Relaxed structures: Fm-3m NaCl(100) on I-42d AgAlSe2(101)

10 cells of NaCl(100) on 4 of AgAlSe2(101), with [021] along [010]; the film is strained by +0.0% and −3.7% in the plane and +1.0% along its normal. The learned potential PET-MAD placed the film on the substrate, for up to three pairs of terminations. DFT then relaxed up to 6 Å on each side of the interface, with the rest of the substrate held and the rest of the film rigid, and the same atoms of each slab alone.

The interface (32 Ag, 32 Al, 70 Cl, 70 Na and 64 Se atoms), relaxed in r2SCAN+rVV10:
268
Lattice="-11.9522 0 0 0 -12.4091 0 0 0 53.76" pbc="T T F"
Se -8.084 -9.492 7.18
Se -2.108 -9.492 7.18
Se -11.072 -3.287 7.18
Se -5.096 -3.287 7.18
Ag -6.217 -10.971 7.776
Ag -0.241 -10.971 7.776
Ag -9.205 -4.767 7.776
Ag -3.229 -4.767 7.776
Ag -6.31 -8.212 8.553
Ag -0.334 -8.212 8.553
Ag -9.298 -2.007 8.553
Ag -3.322 -2.007 8.553
Se -10.321 -11.982 9.041
Se -4.345 -11.982 9.041
Se -7.333 -5.778 9.041
Se -1.357 -5.778 9.041
Al -8.883 -10.029 9.324
Al -2.907 -10.029 9.324
Al -11.871 -3.825 9.324
Al -5.895 -3.825 9.324
Se -10.216 -8.164 10.103
Se -4.24 -8.164 10.103
Se -7.228 -1.959 10.103
Se -1.252 -1.959 10.103
Al -8.963 -6.222 10.748
Al -2.987 -6.222 10.748
Al -5.976 -0.018 10.748
Al 0.001 -0.018 10.748
Se -7.478 -10.632 11.203
Se -1.502 -10.632 11.203
Se -10.466 -4.427 11.203
Se -4.49 -4.427 11.203
Ag -5.976 -8.634 12.048
Ag 0 -8.634 12.048
Ag -8.964 -2.43 12.048
Ag -2.988 -2.43 12.048
Se -7.688 -6.723 12.703
Se -1.712 -6.723 12.703
Se -10.676 -0.519 12.703
Se -4.7 -0.519 12.703
Ag -8.964 -11.017 13.358
Ag -2.988 -11.017 13.358
Ag -5.976 -4.812 13.358
Ag 0 -4.812 13.358
Se -10.458 -9.001 14.203
Se -4.482 -9.001 14.203
Se -7.47 -2.797 14.203
Se -1.494 -2.797 14.203
Al -8.964 -7.195 14.667
Al -2.988 -7.195 14.667
Al -5.976 -0.991 14.667
Al 0 -0.991 14.667
Se -7.252 -11.489 15.322
Se -1.276 -11.489 15.322
Se -10.24 -5.284 15.322
Se -4.264 -5.284 15.322
Al -5.976 -9.578 15.976
Al 0 -9.578 15.976
Al -8.964 -3.373 15.976
Al -2.988 -3.373 15.976
Se -7.47 -7.772 16.44
Se -1.494 -7.772 16.44
Se -10.458 -1.567 16.44
Se -4.482 -1.567 16.44
Ag -8.964 -11.961 17.286
Ag -2.988 -11.961 17.286
Ag -5.976 -5.756 17.286
Ag 0 -5.756 17.286
Se -10.676 -10.05 17.941
Se -4.7 -10.05 17.941
Se -7.688 -3.845 17.941
Se -1.712 -3.845 17.941
Ag -8.964 -8.139 18.595
Ag -2.988 -8.139 18.595
Ag -5.976 -1.934 18.595
Ag 0 -1.934 18.595
Se -7.47 -12.328 19.441
Se -1.494 -12.328 19.441
Se -10.458 -6.123 19.441
Se -4.482 -6.123 19.441
Al -5.976 -10.522 19.904
Al 0 -10.522 19.904
Al -8.964 -4.317 19.904
Al -2.988 -4.317 19.904
Se -7.252 -8.611 20.559
Se -1.276 -8.611 20.559
Se -10.24 -2.406 20.559
Se -4.264 -2.406 20.559
Al -5.976 -6.7 21.214
Al 0 -6.7 21.214
Al -8.964 -0.495 21.214
Al -2.988 -0.495 21.214
Se -10.458 -11.098 21.678
Se -4.482 -11.098 21.678
Se -7.47 -4.894 21.678
Se -1.494 -4.894 21.678
Ag -8.968 -9.076 22.534
Ag -6.001 -2.847 22.544
Ag -2.971 -9.09 22.642
Ag -11.871 -2.951 22.647
Se -1.701 -1.012 23.141
Se -4.73 -7.159 23.204
Se -10.646 -7.132 23.153
Se -7.703 -0.925 23.176
Ag -11.721 -11.769 23.883
Ag -5.858 -11.535 23.91
Ag -8.674 -5.514 23.93
Ag -2.814 -5.406 23.93
Se -1.254 -9.62 24.579
Se -7.434 -9.524 24.633
Se -4.41 -3.374 24.596
Se -10.249 -3.428 24.662
Al -11.837 -7.679 25.139
Al -3.009 -1.474 25.084
Al -6.036 -7.629 25.183
Al -8.957 -1.411 25.159
Al -3.333 -9.935 25.572
Al -0.4 -3.802 25.607
Se -4.271 -12.039 25.954
Se -1.278 -5.932 26.013
Se -10.322 -12.09 26.061
Se -7.276 -5.8 26.108
Al -9.015 -10.1 26.328
Al -6.019 -3.778 26.297
Se -1.421 -2.066 26.732
Se -7.285 -1.867 26.729
Se -4.392 -8.263 26.765
Se -10.314 -8.207 26.842
Cl -7.893 -10.624 28.257
Cl -5.136 -3.94 28.427
Na -5.263 -9.804 29.303
Na -10.183 -0.018 29.335
Na -7.797 -4.958 29.446
Na -2.84 -2.449 29.438
Na -4.04 -6.403 29.481
Na -6.556 -1.294 29.472
Na -0.483 -7.467 29.596
Na -9.049 -8.447 29.651
Cl -6.551 -7.378 29.73
Cl -1.796 -4.958 29.739
Cl -4.24 -0.009 29.67
Na -1.731 -11.216 29.831
Cl -11.262 -10.008 29.85
Cl -2.818 -8.775 29.818
Cl -10.183 -6.035 29.814
Cl -8.944 -2.439 29.834
Na -11.38 -3.648 29.865
Cl -0.534 -1.192 29.927
Na -4.162 -12.389 32.446
Cl -5.396 -9.932 32.412
Cl -3.009 -2.48 32.443
Cl -6.546 -1.227 32.394
Cl -10.079 -12.374 32.526
Na -11.334 -9.922 32.533
Cl -8.918 -8.68 32.498
Na -2.969 -8.668 32.52
Na -6.543 -7.421 32.462
Na -10.124 -6.167 32.528
Cl -4.175 -6.163 32.468
Na -1.769 -4.965 32.478
Cl -7.701 -4.912 32.463
Na -8.959 -2.458 32.528
Cl -1.788 -11.163 32.609
Na -7.745 -11.145 32.647
Cl -0.559 -7.432 32.551
Cl -11.346 -3.698 32.621
Na -5.346 -3.71 32.645
Na -0.564 -1.211 32.585
Na -10.134 -12.389 35.333
Cl -4.158 -12.389 35.333
Cl -7.743 -11.148 35.333
Na -1.767 -11.148 35.333
Cl -11.329 -9.907 35.333
Na -5.353 -9.907 35.333
Na -8.938 -8.666 35.333
Cl -2.962 -8.666 35.333
Cl -6.548 -7.425 35.333
Na -0.572 -7.425 35.333
Cl -10.134 -6.184 35.333
Na -4.158 -6.184 35.333
Na -7.743 -4.944 35.333
Cl -1.767 -4.944 35.333
Na -11.329 -3.703 35.333
Cl -5.353 -3.703 35.333
Cl -8.938 -2.462 35.333
Na -2.962 -2.462 35.333
Na -6.548 -1.221 35.333
Cl -0.572 -1.221 35.333
Cl -10.134 -12.389 38.136
Na -4.158 -12.389 38.136
Na -7.743 -11.148 38.136
Cl -1.767 -11.148 38.136
Na -11.329 -9.907 38.136
Cl -5.353 -9.907 38.136
Cl -8.938 -8.666 38.136
Na -2.962 -8.666 38.136
Na -6.548 -7.425 38.136
Cl -0.572 -7.425 38.136
Na -10.134 -6.184 38.136
Cl -4.158 -6.184 38.136
Cl -7.743 -4.944 38.136
Na -1.767 -4.944 38.136
Cl -11.329 -3.703 38.136
Na -5.353 -3.703 38.136
Na -8.938 -2.462 38.136
Cl -2.962 -2.462 38.136
Cl -6.548 -1.221 38.136
Na -0.572 -1.221 38.136
Na -10.134 -12.389 40.939
Cl -4.158 -12.389 40.939
Cl -7.743 -11.148 40.939
Na -1.767 -11.148 40.939
Cl -11.329 -9.907 40.939
Na -5.353 -9.907 40.939
Na -8.938 -8.666 40.939
Cl -2.962 -8.666 40.939
Cl -6.548 -7.425 40.939
Na -0.572 -7.425 40.939
Cl -10.134 -6.184 40.939
Na -4.158 -6.184 40.939
Na -7.743 -4.944 40.939
Cl -1.767 -4.944 40.939
Na -11.329 -3.703 40.939
Cl -5.353 -3.703 40.939
Cl -8.938 -2.462 40.939
Na -2.962 -2.462 40.939
Na -6.548 -1.221 40.939
Cl -0.572 -1.221 40.939
Cl -10.129 -12.388 43.727
Cl -1.762 -11.147 43.727
Cl -5.348 -9.906 43.727
Cl -8.933 -8.665 43.727
Cl -0.567 -7.424 43.727
Cl -4.152 -6.184 43.727
Cl -7.738 -4.943 43.727
Cl -11.324 -3.702 43.727
Cl -2.957 -2.461 43.727
Cl -6.543 -1.22 43.727
Na -4.146 -12.394 43.757
Na -7.732 -11.153 43.757
Na -11.317 -9.912 43.757
Na -2.951 -8.671 43.757
Na -6.536 -7.43 43.757
Na -10.122 -6.189 43.757
Na -1.755 -4.948 43.757
Na -5.341 -3.707 43.757
Na -8.927 -2.466 43.757
Na -0.56 -1.225 43.757
Na -10.128 -12.388 46.483
Na -1.762 -11.147 46.483
Na -5.348 -9.906 46.483
Na -8.933 -8.665 46.483
Na -0.567 -7.424 46.483
Na -4.152 -6.183 46.483
Na -7.738 -4.942 46.483
Na -11.324 -3.702 46.483
Na -2.957 -2.461 46.483
Na -6.543 -1.22 46.483
Cl -4.153 -12.387 46.597
Cl -7.739 -11.146 46.597
Cl -11.325 -9.905 46.597
Cl -2.958 -8.664 46.597
Cl -6.544 -7.423 46.597
Cl -10.129 -6.182 46.597
Cl -1.763 -4.941 46.597
Cl -5.348 -3.7 46.597
Cl -8.934 -2.459 46.597
Cl -0.568 -1.218 46.597

The strained slab of Fm-3m NaCl(100) alone (70 Cl and 70 Na atoms), relaxed in r2SCAN+rVV10:
140
Lattice="-11.9522 0 0 0 -12.4091 0 0 0 30.24" pbc="T T F"
Cl -4.167 -12.39 6.663
Cl -7.753 -11.148 6.663
Cl -11.338 -9.907 6.665
Cl -2.972 -8.667 6.668
Cl -6.557 -7.426 6.665
Cl -10.144 -6.183 6.664
Cl -1.777 -4.944 6.668
Cl -5.363 -3.702 6.667
Cl -8.948 -2.461 6.664
Cl -0.581 -1.219 6.665
Na -10.143 -12.388 6.78
Na -1.775 -11.146 6.78
Na -5.361 -9.908 6.779
Na -8.949 -8.663 6.78
Na -0.584 -7.425 6.778
Na -4.167 -6.183 6.781
Na -7.75 -4.945 6.779
Na -11.341 -3.7 6.782
Na -2.971 -2.463 6.779
Na -6.557 -1.22 6.783
Cl -10.142 -12.388 9.529
Na -4.168 -12.389 9.485
Na -7.755 -11.145 9.488
Cl -1.776 -11.149 9.528
Na -11.34 -9.907 9.486
Cl -5.363 -9.907 9.526
Cl -8.949 -8.664 9.528
Na -2.973 -8.664 9.494
Na -6.557 -7.425 9.49
Cl -0.583 -7.426 9.526
Na -10.146 -6.182 9.49
Cl -4.168 -6.182 9.53
Cl -7.753 -4.944 9.527
Na -1.776 -4.944 9.492
Cl -11.339 -3.702 9.528
Na -5.364 -3.699 9.49
Na -8.947 -2.461 9.482
Cl -2.973 -2.462 9.526
Cl -6.559 -1.22 9.527
Na -0.583 -1.218 9.491
Na -10.142 -12.39 12.314
Cl -4.166 -12.39 12.314
Cl -7.752 -11.149 12.314
Na -1.775 -11.149 12.314
Cl -11.337 -9.908 12.314
Na -5.361 -9.908 12.314
Na -8.947 -8.668 12.314
Cl -2.971 -8.668 12.314
Cl -6.556 -7.427 12.314
Na -0.58 -7.427 12.314
Cl -10.142 -6.186 12.314
Na -4.166 -6.186 12.314
Na -7.752 -4.945 12.314
Cl -1.775 -4.945 12.314
Na -11.337 -3.704 12.314
Cl -5.361 -3.704 12.314
Cl -8.947 -2.463 12.314
Na -2.971 -2.463 12.314
Na -6.556 -1.222 12.314
Cl -0.58 -1.222 12.314
Cl -10.142 -12.39 15.116
Na -4.166 -12.39 15.116
Na -7.752 -11.149 15.116
Cl -1.775 -11.149 15.116
Na -11.337 -9.908 15.116
Cl -5.361 -9.908 15.116
Cl -8.947 -8.668 15.116
Na -2.971 -8.668 15.116
Na -6.556 -7.427 15.116
Cl -0.58 -7.427 15.116
Na -10.142 -6.186 15.116
Cl -4.166 -6.186 15.116
Cl -7.752 -4.945 15.116
Na -1.775 -4.945 15.116
Cl -11.337 -3.704 15.116
Na -5.361 -3.704 15.116
Na -8.947 -2.463 15.116
Cl -2.971 -2.463 15.116
Cl -6.556 -1.222 15.116
Na -0.58 -1.222 15.116
Na -10.142 -12.39 17.919
Cl -4.166 -12.39 17.919
Cl -7.752 -11.149 17.919
Na -1.775 -11.149 17.919
Cl -11.337 -9.908 17.919
Na -5.361 -9.908 17.919
Na -8.947 -8.668 17.919
Cl -2.971 -8.668 17.919
Cl -6.556 -7.427 17.919
Na -0.58 -7.427 17.919
Cl -10.142 -6.186 17.919
Na -4.166 -6.186 17.919
Na -7.752 -4.945 17.919
Cl -1.775 -4.945 17.919
Na -11.337 -3.704 17.919
Cl -5.361 -3.704 17.919
Cl -8.947 -2.463 17.919
Na -2.971 -2.463 17.919
Na -6.556 -1.222 17.919
Cl -0.58 -1.222 17.919
Cl -10.137 -12.389 20.707
Na -4.154 -12.395 20.737
Na -7.74 -11.154 20.737
Cl -1.77 -11.149 20.707
Na -11.326 -9.913 20.737
Cl -5.356 -9.908 20.707
Cl -8.942 -8.667 20.707
Na -2.959 -8.672 20.737
Na -6.545 -7.431 20.737
Cl -0.575 -7.426 20.707
Na -10.13 -6.19 20.737
Cl -4.161 -6.185 20.707
Cl -7.747 -4.944 20.707
Na -1.764 -4.949 20.737
Cl -11.332 -3.703 20.707
Na -5.35 -3.709 20.737
Na -8.935 -2.468 20.737
Cl -2.966 -2.462 20.707
Cl -6.551 -1.221 20.707
Na -0.569 -1.227 20.737
Na -10.137 -12.389 23.464
Na -1.77 -11.148 23.464
Na -5.356 -9.907 23.464
Na -8.942 -8.666 23.464
Na -0.575 -7.426 23.464
Na -4.161 -6.185 23.464
Na -7.746 -4.944 23.464
Na -11.332 -3.703 23.464
Na -2.966 -2.462 23.464
Na -6.551 -1.221 23.464
Cl -4.162 -12.388 23.577
Cl -7.747 -11.147 23.577
Cl -11.333 -9.906 23.577
Cl -2.966 -8.665 23.577
Cl -6.552 -7.424 23.577
Cl -10.138 -6.183 23.577
Cl -1.771 -4.942 23.577
Cl -5.357 -3.702 23.577
Cl -8.943 -2.461 23.577
Cl -0.576 -1.22 23.577

The interface (32 Ag, 32 Al, 70 Cl, 70 Na and 64 Se atoms), relaxed in r2SCAN+rVV10:
268
Lattice="-11.9522 0 0 0 -12.4091 0 0 0 53.76" pbc="T T F"
Se -10.371 -11.88 7.224
Se -4.395 -11.88 7.224
Se -7.383 -5.676 7.224
Se -1.407 -5.676 7.224
Se -10.295 -8.042 8.048
Se -4.319 -8.042 8.048
Se -7.307 -1.838 8.048
Se -1.331 -1.838 8.048
Al -9.337 -10.155 8.332
Al -3.361 -10.155 8.332
Al -6.349 -3.951 8.332
Al -0.373 -3.951 8.332
Al -8.936 -6.265 8.884
Al -2.96 -6.265 8.884
Al -11.924 -0.061 8.884
Al -5.948 -0.061 8.884
Se -7.326 -10.524 9.471
Se -1.349 -10.524 9.471
Se -10.314 -4.319 9.471
Se -4.338 -4.319 9.471
Ag -11.779 -8.43 10.177
Ag -5.803 -8.43 10.177
Ag -8.791 -2.226 10.177
Ag -2.815 -2.226 10.177
Se -7.697 -6.718 10.903
Se -1.721 -6.718 10.903
Se -10.685 -0.514 10.903
Se -4.709 -0.514 10.903
Ag -8.952 -11.005 11.49
Ag -2.976 -11.005 11.49
Ag -11.941 -4.8 11.49
Ag -5.964 -4.8 11.49
Se -10.458 -9.001 12.394
Se -4.482 -9.001 12.394
Se -7.47 -2.797 12.394
Se -1.494 -2.797 12.394
Al -8.964 -7.195 12.857
Al -2.988 -7.195 12.857
Al -5.976 -0.991 12.857
Al 0 -0.991 12.857
Se -7.252 -11.489 13.512
Se -1.276 -11.489 13.512
Se -10.24 -5.284 13.512
Se -4.264 -5.284 13.512
Al -5.976 -9.578 14.167
Al 0 -9.578 14.167
Al -8.964 -3.373 14.167
Al -2.988 -3.373 14.167
Se -7.47 -7.772 14.631
Se -1.494 -7.772 14.631
Se -10.458 -1.567 14.631
Se -4.482 -1.567 14.631
Ag -8.964 -11.961 15.476
Ag -2.988 -11.961 15.476
Ag -5.976 -5.756 15.476
Ag 0 -5.756 15.476
Se -10.676 -10.05 16.131
Se -4.7 -10.05 16.131
Se -7.688 -3.845 16.131
Se -1.712 -3.845 16.131
Ag -8.964 -8.139 16.786
Ag -2.988 -8.139 16.786
Ag -5.976 -1.934 16.786
Ag 0 -1.934 16.786
Se -7.47 -12.328 17.631
Se -1.494 -12.328 17.631
Se -10.458 -6.123 17.631
Se -4.482 -6.123 17.631
Al -5.976 -10.522 18.095
Al 0 -10.522 18.095
Al -8.964 -4.317 18.095
Al -2.988 -4.317 18.095
Se -7.252 -8.611 18.75
Se -1.276 -8.611 18.75
Se -10.24 -2.406 18.75
Se -4.264 -2.406 18.75
Al -5.976 -6.7 19.404
Al 0 -6.7 19.404
Al -8.964 -0.495 19.404
Al -2.988 -0.495 19.404
Se -10.458 -11.098 19.868
Se -4.482 -11.098 19.868
Se -7.47 -4.894 19.868
Se -1.494 -4.894 19.868
Ag -8.964 -9.083 20.714
Ag -2.988 -9.083 20.714
Ag -5.976 -2.878 20.714
Ag 0 -2.878 20.714
Se -10.676 -7.172 21.368
Se -4.7 -7.172 21.368
Se -7.688 -0.967 21.368
Se -1.712 -0.967 21.368
Ag -11.945 -11.493 22.029
Ag -5.929 -11.518 22.049
Ag -2.964 -5.298 22.035
Ag -8.944 -5.278 22.062
Se -7.419 -9.463 22.843
Se -4.467 -3.259 22.808
Se -1.488 -9.473 22.851
Se -10.479 -3.26 22.886
Al -11.941 -7.692 23.336
Al -8.96 -1.48 23.321
Al -2.972 -1.489 23.328
Al -5.924 -7.681 23.351
Se -10.17 -11.923 23.922
Se -4.217 -11.951 24.011
Se -7.174 -5.733 23.985
Se -1.238 -5.749 23.965
Al -2.873 -10.059 24.714
Al -8.883 -10.016 24.651
Al -11.911 -3.855 24.727
Al -5.887 -3.796 24.656
Se -10.385 -8.192 25.099
Se -4.328 -8.136 25.102
Se -1.51 -2.036 25.134
Se -7.371 -1.921 25.061
Ag -0.318 -12.103 25.349
Ag -9.223 -5.8 25.507
Ag -3.297 -5.628 25.487
Ag -6.216 -11.92 25.611
Ag -6.114 -9.093 26.593
Ag -8.939 -3.125 26.615
Se -1.958 -10.687 26.761
Se -8.091 -10.615 26.779
Ag -11.547 -9.731 26.788
Se -11.026 -4.499 26.785
Se -4.967 -4.199 26.753
Ag -3.57 -2.037 26.797
Cl -3.576 -0.769 29.177
Cl -5.903 -8.119 29.334
Cl -10.79 -10.486 29.409
Cl -8.332 -3.101 29.439
Na -1.231 -11.774 29.529
Na -7.088 -5.593 29.541
Na -4.698 -10.611 29.615
Na -8.314 -9.355 29.552
Cl -9.491 -6.853 29.599
Cl -11.934 -1.81 29.634
Na -9.522 -0.58 29.588
Na -11.948 -8.004 29.72
Na -3.56 -6.827 29.716
Cl -1.195 -5.611 29.71
Na -10.756 -4.352 29.667
Na -2.319 -3.185 29.717
Na -5.929 -1.97 29.679
Cl -7.063 -11.886 29.802
Cl -2.388 -9.27 29.874
Cl -4.721 -4.387 30.007
Cl -1.182 -11.815 32.417
Na -10.743 -10.564 32.407
Cl -8.34 -9.335 32.413
Na -5.951 -8.099 32.407
Na -9.525 -6.843 32.401
Na -8.33 -3.124 32.409
Na -11.916 -1.867 32.417
Cl -9.539 -0.631 32.439
Na -7.142 -11.814 32.495
Cl -4.746 -10.588 32.462
Na -2.357 -9.32 32.532
Cl -11.901 -8.085 32.504
Cl -3.575 -6.865 32.539
Cl -7.155 -5.62 32.451
Na -1.18 -5.604 32.463
Cl -10.72 -4.351 32.459
Cl -2.349 -3.089 32.509
Cl -5.941 -1.881 32.497
Na -3.56 -0.648 32.48
Na -4.749 -4.376 32.603
Cl -7.143 -11.809 35.28
Na -1.166 -11.809 35.28
Cl -10.728 -10.568 35.28
Na -4.752 -10.568 35.28
Na -8.338 -9.327 35.28
Cl -2.362 -9.327 35.28
Na -11.923 -8.086 35.28
Cl -5.947 -8.086 35.28
Cl -9.533 -6.846 35.28
Na -3.557 -6.846 35.28
Na -7.143 -5.605 35.28
Cl -1.166 -5.605 35.28
Na -10.728 -4.364 35.28
Cl -4.752 -4.364 35.28
Cl -8.338 -3.123 35.28
Na -2.362 -3.123 35.28
Cl -11.923 -1.882 35.28
Na -5.947 -1.882 35.28
Na -9.533 -0.641 35.28
Cl -3.557 -0.641 35.28
Na -7.143 -11.809 38.083
Cl -1.166 -11.809 38.083
Na -10.728 -10.568 38.083
Cl -4.752 -10.568 38.083
Cl -8.338 -9.327 38.083
Na -2.362 -9.327 38.083
Cl -11.923 -8.086 38.083
Na -5.947 -8.086 38.083
Na -9.533 -6.846 38.083
Cl -3.557 -6.846 38.083
Cl -7.143 -5.605 38.083
Na -1.166 -5.605 38.083
Cl -10.728 -4.364 38.083
Na -4.752 -4.364 38.083
Na -8.338 -3.123 38.083
Cl -2.362 -3.123 38.083
Na -11.923 -1.882 38.083
Cl -5.947 -1.882 38.083
Cl -9.533 -0.641 38.083
Na -3.557 -0.641 38.083
Cl -7.143 -11.809 40.885
Na -1.166 -11.809 40.885
Cl -10.728 -10.568 40.885
Na -4.752 -10.568 40.885
Na -8.338 -9.327 40.885
Cl -2.362 -9.327 40.885
Na -11.923 -8.086 40.885
Cl -5.947 -8.086 40.885
Cl -9.533 -6.846 40.885
Na -3.557 -6.846 40.885
Na -7.143 -5.605 40.885
Cl -1.166 -5.605 40.885
Na -10.728 -4.364 40.885
Cl -4.752 -4.364 40.885
Cl -8.338 -3.123 40.885
Na -2.362 -3.123 40.885
Cl -11.923 -1.882 40.885
Na -5.947 -1.882 40.885
Na -9.533 -0.641 40.885
Cl -3.557 -0.641 40.885
Na -7.131 -11.814 43.704
Cl -1.161 -11.808 43.674
Na -10.717 -10.573 43.704
Cl -4.747 -10.567 43.674
Cl -8.333 -9.326 43.674
Na -2.35 -9.332 43.704
Cl -11.918 -8.086 43.674
Na -5.936 -8.091 43.704
Na -9.521 -6.85 43.704
Cl -3.552 -6.845 43.674
Cl -7.137 -5.604 43.674
Na -1.155 -5.609 43.704
Cl -10.723 -4.363 43.674
Na -4.74 -4.368 43.704
Na -8.326 -3.127 43.704
Cl -2.357 -3.122 43.674
Na -11.912 -1.887 43.704
Cl -5.942 -1.881 43.674
Cl -9.528 -0.64 43.674
Na -3.545 -0.646 43.704
Na -1.161 -11.808 46.43
Na -4.747 -10.567 46.43
Na -8.332 -9.326 46.43
Na -11.918 -8.085 46.43
Na -3.552 -6.845 46.43
Na -7.137 -5.604 46.43
Na -10.723 -4.363 46.43
Na -2.356 -3.122 46.43
Na -5.942 -1.881 46.43
Na -9.528 -0.64 46.43
Cl -7.138 -11.807 46.544
Cl -10.724 -10.566 46.544
Cl -2.357 -9.325 46.544
Cl -5.943 -8.084 46.544
Cl -9.529 -6.843 46.544
Cl -1.162 -5.602 46.544
Cl -4.748 -4.362 46.544
Cl -8.333 -3.12 46.544
Cl -11.919 -1.88 46.544
Cl -3.552 -0.639 46.544
